Relaxed surfaces of Mn3FeGe2 (Ibam)

Miller indices refer to the conventional cell with roughly a = 5.0 Å, b = 13.1 Å, c = 5.0 Å. A slab's termination, or an adsorbate's site, needn't be the most stable one. Unless it was free, the lattice is the bulk crystal's, which may come from another functional.

A (010) slab with H added as an adsorbate (4 Fe, 8 Ge, 1 H and 12 Mn atoms), relaxed in RPBE with the first 16 atoms held:
25
Lattice="5.1911 0 0 0 5.2046 0 0 0 25.1377" pbc="T T F"
Mn 1.371 0 6.071
Mn 3.82 2.602 6.071
Ge 3.934 0 6.301
Ge 1.257 2.602 6.301
Mn 0 1.301 8.099
Fe 2.596 1.301 8.094
Mn 0 3.903 8.099
Fe 2.596 3.903 8.094
Ge 1.305 0 9.801
Ge 3.886 2.602 9.801
Mn 3.905 0 10.315
Mn 1.286 2.602 10.315
Mn 1.308 0 12.323
Mn 3.883 2.602 12.323
Ge 3.9 0 12.836
Ge 1.291 2.602 12.836
Fe 0.002 1.32 14.537
Mn 2.588 1.306 14.543
Fe 0.002 3.885 14.537
Mn 2.588 3.899 14.543
Ge 1.324 0 16.325
Ge 3.866 2.602 16.336
Mn 3.963 0 16.57
Mn 1.253 2.602 16.78
H 1.375 2.602 18.391

A (010) slab with OH added as an adsorbate (4 Fe, 8 Ge, 1 H, 12 Mn and 1 O atoms, net moment 0.2 μB), relaxed in RPBE with the first 16 atoms held:
26
Lattice="5.1911 0 0 0 5.2046 0 0 0 25.1377" pbc="T T F"
Mn 1.371 0 6.071
Mn 3.82 2.602 6.071
Ge 3.934 0 6.301
Ge 1.257 2.602 6.301
Mn 0 1.301 8.099
Fe 2.596 1.301 8.094
Mn 0 3.903 8.099
Fe 2.596 3.903 8.094
Ge 1.305 0 9.801
Ge 3.886 2.602 9.801
Mn 3.905 0 10.315
Mn 1.286 2.602 10.315
Mn 1.308 0 12.323
Mn 3.883 2.602 12.323
Ge 3.9 0 12.836
Ge 1.291 2.602 12.836
Mn 2.61 1.296 14.535
Fe 5.189 1.274 14.533
Mn 2.611 3.909 14.535
Fe 5.19 3.93 14.533
Ge 1.331 0 16.301
Ge 3.877 2.602 16.288
Mn 1.236 2.602 16.543
Mn 3.933 5.204 16.919
O 3.958 5.202 18.764
H 3.12 5.187 19.254

A (010) slab (4 Fe, 8 Ge and 12 Mn atoms), relaxed in RPBE with the first 16 atoms held:
24
Lattice="5.1911 0 0 0 5.2046 0 0 0 25.1377" pbc="T T F"
Mn 1.371 0 6.071
Mn 3.82 2.602 6.071
Ge 3.934 0 6.301
Ge 1.257 2.602 6.301
Mn 0 1.301 8.099
Fe 2.596 1.301 8.094
Mn 0 3.903 8.099
Fe 2.596 3.903 8.094
Ge 1.305 0 9.801
Ge 3.886 2.602 9.801
Mn 3.905 0 10.315
Mn 1.286 2.602 10.315
Mn 1.308 0 12.323
Mn 3.883 2.602 12.323
Ge 3.9 0 12.836
Ge 1.291 2.602 12.836
Mn 2.595 1.3 14.536
Fe 5.188 1.303 14.539
Mn 2.595 3.904 14.536
Fe 5.188 3.901 14.539
Ge 1.33 0 16.33
Ge 3.856 2.602 16.334
Mn 1.23 2.602 16.558
Mn 3.954 5.204 16.573
